Relaxed structures: Cmcm Ta3N5(110) on Pm-3m K3OI(100)

1 cell of Ta3N5(110) on 2 of K3OI(100), with [1-10] along [010]; the film is strained by +2.4% and −4.0% in the plane and +1.3% along its normal. The learned potential PET-MAD placed the film on the substrate, for up to three pairs of terminations. DFT then relaxed up to 6 Å on each side of the interface, with the rest of the substrate held and the rest of the film rigid, and the same atoms of each slab alone.

The interface (8 I, 24 K, 70 N, 8 O and 42 Ta atoms), relaxed in r2SCAN+rVV10:
152
Lattice="5.2581 0 0 0 10.5163 0 0 0 57.6" pbc="T T F"
K 2.632 2.629 6.685
K 2.632 7.887 6.685
I 5.254 0.002 6.775
I 5.254 5.26 6.775
O 2.634 2.631 9.211
O 2.634 7.889 9.211
K 2.624 0.001 9.274
K 0.012 2.636 9.27
K 2.624 5.259 9.274
K 0.012 7.894 9.27
I 0 0 11.867
K 2.629 2.629 11.867
I 0 5.258 11.867
K 2.629 7.887 11.867
K 2.629 0 14.497
K 0 2.629 14.497
O 2.629 2.629 14.497
K 2.629 5.258 14.497
K 0 7.887 14.497
O 2.629 7.887 14.497
I 0 0 17.126
K 2.629 2.629 17.126
I 0 5.258 17.126
K 2.629 7.887 17.126
K 2.629 0 19.755
K 0 2.629 19.755
O 2.629 2.629 19.755
K 2.629 5.258 19.755
K 0 7.887 19.755
O 2.629 7.887 19.755
I 0.011 5.258 22.078
I 5.236 0 22.203
K 2.636 2.41 22.434
K 2.637 8.105 22.433
K 2.671 5.258 24.331
K 5.255 3.424 25.077
K 5.256 7.1 25.073
O 2.512 2.999 25.159
O 2.514 7.517 25.158
K 1.045 0.003 25.456
N 4.423 1.612 26.685
N 4.424 8.905 26.685
N 3.672 5.262 26.773
Ta 2.758 3.151 27.086
Ta 2.761 7.36 27.084
Ta 3.514 10.515 27.417
N 1.964 1.372 27.658
N 1.04 3.87 27.671
N 1.041 6.647 27.67
N 1.965 9.146 27.657
Ta 0.287 2.068 28.325
Ta 4.85 5.259 28.32
Ta 0.291 8.45 28.324
N 3.908 3.432 28.831
N 3.908 7.087 28.831
N 4.674 0 28.868
N 0.427 1.907 30.334
N 0.428 8.609 30.335
N 4.976 5.259 30.562
Ta 4.576 0.001 30.853
Ta 4.083 3.33 30.898
Ta 4.085 7.186 30.895
N 3.264 1.407 31.288
N 3.264 9.112 31.29
N 2.386 3.877 31.629
N 2.386 6.642 31.629
Ta 1.569 1.984 31.977
Ta 1.573 8.529 31.977
Ta 1.008 5.26 32.191
N 0.654 0.001 32.318
N 5.224 3.418 32.581
N 5.219 7.098 32.581
N 1.732 1.839 33.99
N 1.725 8.677 33.993
N 1.036 5.26 34.256
Ta 0.683 0.002 34.386
Ta 0.116 3.269 34.6
Ta 0.122 7.245 34.595
N 4.578 1.39 34.95
N 4.575 9.13 34.944
N 3.688 3.872 35.298
N 3.69 6.648 35.296
Ta 2.885 1.984 35.649
Ta 2.89 8.529 35.649
Ta 2.325 5.26 35.862
N 1.971 0.001 35.989
N 1.282 3.418 36.253
N 1.278 7.098 36.253
N 3.049 1.839 37.662
N 3.042 8.677 37.665
N 2.353 5.26 37.928
Ta 1.999 0.002 38.057
Ta 1.433 3.269 38.272
Ta 1.438 7.245 38.266
N 0.636 1.39 38.621
N 0.634 9.13 38.616
N 5.005 3.872 38.969
N 5.006 6.648 38.968
Ta 4.202 1.984 39.32
Ta 4.207 8.529 39.32
Ta 3.641 5.26 39.533
N 3.287 0.001 39.661
N 2.599 3.418 39.924
N 2.594 7.098 39.924
N 4.365 1.839 41.333
N 4.358 8.677 41.336
N 3.67 5.26 41.599
Ta 3.316 0.002 41.729
Ta 2.749 3.269 41.943
Ta 2.755 7.245 41.938
N 1.953 1.39 42.292
N 1.95 9.13 42.287
N 1.063 3.872 42.64
N 1.065 6.648 42.639
Ta 0.26 1.984 42.992
Ta 0.265 8.529 42.992
Ta 4.958 5.26 43.205
N 4.604 0.001 43.332
N 3.916 3.418 43.596
N 3.911 7.098 43.596
N 0.424 1.839 45.005
N 0.417 8.677 45.008
N 4.986 5.26 45.27
Ta 4.633 0.002 45.4
Ta 4.066 3.269 45.615
Ta 4.072 7.245 45.609
N 3.269 1.39 45.964
N 3.267 9.13 45.959
N 2.371 3.879 46.254
N 2.373 6.638 46.251
Ta 1.566 2.002 46.627
Ta 1.571 8.506 46.626
Ta 0.995 5.258 46.842
N 0.643 0.003 47.019
N 5.231 3.414 47.278
N 5.229 7.103 47.279
N 1.835 1.85 48.623
N 1.837 8.668 48.62
N 1.13 5.259 48.877
Ta 0.656 0.001 49.127
Ta 0.101 3.26 49.387
Ta 0.101 7.257 49.384
N 4.634 1.4 49.712
N 4.633 9.118 49.704
N 3.767 3.934 50.067
N 3.771 6.581 50.071
Ta 2.741 1.964 50.234
Ta 2.742 8.558 50.232
Ta 2.251 5.259 50.399
N 2.134 0 50.613
N 1.435 3.416 50.918
N 1.44 7.103 50.915

The strained slab of Cmcm Ta3N5(110) alone (70 N and 42 Ta atoms), relaxed in r2SCAN+rVV10:
112
Lattice="5.2581 0 0 0 10.5163 0 0 0 38.4" pbc="T T F"
N 4.27 1.84 7.064
N 4.27 8.677 7.063
N 3.587 5.259 7.407
Ta 3.468 0.001 7.576
Ta 2.946 3.289 7.754
Ta 2.946 7.229 7.752
N 1.944 1.328 7.961
N 1.945 9.188 7.96
N 1.062 3.857 8.274
N 1.062 6.661 8.274
Ta 0.345 2.014 8.616
Ta 0.345 8.504 8.615
Ta 5.031 5.259 8.868
N 4.553 0 9.115
N 3.855 3.392 9.367
N 3.855 7.127 9.365
N 0.463 1.843 10.701
N 0.463 8.674 10.703
N 5.042 5.261 10.96
Ta 4.683 0.002 11.138
Ta 4.102 3.24 11.37
Ta 4.105 7.278 11.367
N 3.303 1.381 11.712
N 3.303 9.139 11.712
N 2.421 3.872 12.061
N 2.422 6.649 12.061
Ta 1.605 1.985 12.379
Ta 1.609 8.53 12.379
Ta 1.044 5.261 12.593
N 0.69 0.002 12.72
N 0.002 3.419 12.983
N 5.255 7.099 12.983
N 1.768 1.84 14.392
N 1.761 8.678 14.395
N 1.072 5.261 14.658
Ta 0.719 0.003 14.788
Ta 0.152 3.27 15.002
Ta 0.158 7.246 14.997
N 4.611 9.131 15.347
N 4.614 1.391 15.352
N 3.724 3.873 15.7
N 3.726 6.649 15.698
Ta 2.921 1.985 16.051
Ta 2.926 8.53 16.051
Ta 2.361 5.261 16.264
N 2.007 0.002 16.391
N 1.318 3.419 16.655
N 1.314 7.099 16.655
N 3.085 1.84 18.064
N 3.078 8.678 18.067
N 2.389 5.261 18.329
Ta 2.035 0.003 18.459
Ta 1.469 3.27 18.674
Ta 1.474 7.246 18.668
N 0.672 1.391 19.023
N 0.67 9.131 19.018
N 5.041 3.873 19.371
N 5.043 6.649 19.37
Ta 4.238 1.985 19.722
Ta 4.243 8.53 19.722
Ta 3.677 5.261 19.935
N 3.323 0.002 20.063
N 2.635 3.419 20.326
N 2.63 7.099 20.326
N 4.401 1.84 21.735
N 4.394 8.678 21.738
N 3.706 5.261 22.001
Ta 3.352 0.003 22.131
Ta 2.785 3.27 22.345
Ta 2.791 7.246 22.34
N 1.989 1.391 22.695
N 1.986 9.131 22.689
N 1.099 3.873 23.042
N 1.101 6.649 23.041
Ta 0.296 1.985 23.394
Ta 0.301 8.53 23.393
Ta 4.994 5.261 23.607
N 4.64 0.002 23.734
N 3.951 3.419 23.998
N 3.947 7.099 23.997
N 0.46 1.84 25.407
N 0.453 8.678 25.41
N 5.022 5.261 25.672
Ta 4.669 0.003 25.802
Ta 4.102 3.27 26.017
Ta 4.108 7.246 26.011
N 3.305 1.391 26.366
N 3.303 9.131 26.361
N 2.407 3.88 26.656
N 2.409 6.639 26.653
Ta 1.602 2.002 27.03
Ta 1.607 8.507 27.028
Ta 1.031 5.259 27.244
N 0.679 0.004 27.421
N 0.009 3.415 27.68
N 0.007 7.104 27.681
N 1.871 1.85 29.025
N 1.873 8.669 29.022
N 1.166 5.26 29.279
Ta 0.692 0.001 29.529
Ta 0.137 3.261 29.789
Ta 0.137 7.257 29.786
N 4.67 1.4 30.114
N 4.669 9.119 30.106
N 3.803 3.935 30.469
N 3.807 6.582 30.473
Ta 2.777 1.964 30.636
Ta 2.778 8.559 30.634
Ta 2.287 5.26 30.801
N 2.17 0.001 31.015
N 1.471 3.417 31.32
N 1.476 7.104 31.317

The interface (8 I, 24 K, 70 N, 8 O and 42 Ta atoms), relaxed in r2SCAN+rVV10:
152
Lattice="5.2581 0 0 0 10.5163 0 0 0 60.48" pbc="T T F"
K 2.631 0.004 7.819
K 0.005 2.63 7.823
K 2.631 5.262 7.819
K 0.005 7.888 7.823
O 2.628 2.628 7.955
O 2.628 7.886 7.955
K 2.623 2.627 10.531
I 5.256 5.254 10.462
K 2.623 7.885 10.531
I 5.256 10.513 10.462
K 2.629 0 13.14
K 0 2.629 13.14
O 2.629 2.629 13.14
K 2.629 5.258 13.14
K 0 7.887 13.14
O 2.629 7.887 13.14
I 0 0 15.769
K 2.629 2.629 15.769
I 0 5.258 15.769
K 2.629 7.887 15.769
K 2.629 0 18.398
K 0 2.629 18.398
O 2.629 2.629 18.398
K 2.629 5.258 18.398
K 0 7.887 18.398
O 2.629 7.887 18.398
I 0 0 21.027
K 2.629 2.629 21.027
I 0 5.258 21.027
K 2.629 7.887 21.027
K 5.209 2.635 23.532
K 2.561 0.016 23.648
O 2.575 2.634 23.611
K 2.561 5.252 23.649
K 0.059 7.892 23.661
O 2.686 7.892 23.69
I 5.123 0.228 26.003
I 5.126 5.048 26.004
K 2.593 2.635 26.256
K 3.024 7.896 26.272
N 1.898 6.164 28.456
N 1.899 9.679 28.458
N 1.171 2.661 28.732
Ta 0.485 0.664 29.063
Ta 0.484 4.662 29.059
Ta 1.039 7.923 29.059
N 4.783 6.569 29.371
N 4.787 9.273 29.384
N 3.898 1.272 29.6
N 3.9 4.054 29.602
Ta 3.166 5.892 30.027
Ta 3.167 9.951 30.03
Ta 2.563 2.663 30.219
N 2.158 7.92 30.556
N 1.436 0.809 30.697
N 1.436 4.518 30.694
N 3.274 6.058 32.091
N 3.273 9.785 32.091
N 2.588 2.665 32.328
Ta 2.218 7.922 32.557
Ta 1.663 0.668 32.726
Ta 1.666 4.659 32.722
N 0.856 6.534 33.078
N 0.855 9.311 33.078
N 5.234 1.279 33.422
N 5.234 4.051 33.422
Ta 4.422 5.935 33.755
Ta 4.417 9.905 33.755
Ta 3.857 2.665 33.968
N 3.503 7.923 34.096
N 2.815 0.824 34.359
N 2.81 4.503 34.359
N 4.574 6.082 35.771
N 4.581 9.76 35.768
N 3.885 2.666 36.034
Ta 3.532 7.923 36.164
Ta 2.965 0.675 36.378
Ta 2.971 4.65 36.373
N 2.166 6.536 36.722
N 2.169 9.311 36.727
N 1.279 1.277 37.075
N 1.281 4.053 37.074
Ta 0.481 5.935 37.426
Ta 0.476 9.905 37.427
Ta 5.174 2.665 37.64
N 4.82 7.923 37.767
N 4.131 0.824 38.031
N 4.127 4.503 38.031
N 0.633 6.082 39.443
N 0.64 9.76 39.44
N 5.202 2.666 39.705
Ta 4.848 7.923 39.835
Ta 4.282 0.675 40.05
Ta 4.287 4.65 40.044
N 3.483 6.536 40.394
N 3.485 9.311 40.399
N 2.595 1.277 40.747
N 2.597 4.053 40.746
Ta 1.797 5.935 41.098
Ta 1.793 9.905 41.098
Ta 1.232 2.665 41.311
N 0.878 7.923 41.439
N 0.19 0.824 41.702
N 0.185 4.503 41.702
N 1.949 6.082 43.114
N 1.956 9.76 43.111
N 1.26 2.666 43.377
Ta 0.907 7.923 43.507
Ta 0.34 0.675 43.721
Ta 0.346 4.65 43.716
N 4.799 6.536 44.065
N 4.802 9.311 44.07
N 3.912 1.277 44.418
N 3.914 4.053 44.417
Ta 3.114 5.935 44.769
Ta 3.109 9.905 44.77
Ta 2.549 2.665 44.983
N 2.195 7.923 45.11
N 1.506 0.824 45.373
N 1.502 4.503 45.373
N 3.266 6.082 46.786
N 3.273 9.76 46.782
N 2.577 2.666 47.048
Ta 2.223 7.923 47.178
Ta 1.657 0.675 47.393
Ta 1.662 4.65 47.387
N 0.858 6.536 47.737
N 0.86 9.311 47.742
N 5.22 1.284 48.032
N 5.222 4.043 48.029
Ta 4.42 5.911 48.404
Ta 4.415 9.923 48.405
Ta 3.844 2.663 48.62
N 3.492 7.925 48.797
N 2.822 0.82 49.056
N 2.82 4.509 49.057
N 4.686 6.073 50.398
N 4.684 9.771 50.401
N 3.979 2.664 50.655
Ta 3.504 7.922 50.904
Ta 2.95 0.665 51.165
Ta 2.95 4.662 51.162
N 2.223 6.524 51.482
N 2.225 9.321 51.49
N 1.358 1.339 51.845
N 1.361 3.986 51.849
Ta 0.333 5.964 52.01
Ta 0.332 9.885 52.012
Ta 5.1 2.664 52.176
N 4.983 7.921 52.391
N 4.284 0.822 52.696
N 4.289 4.509 52.693
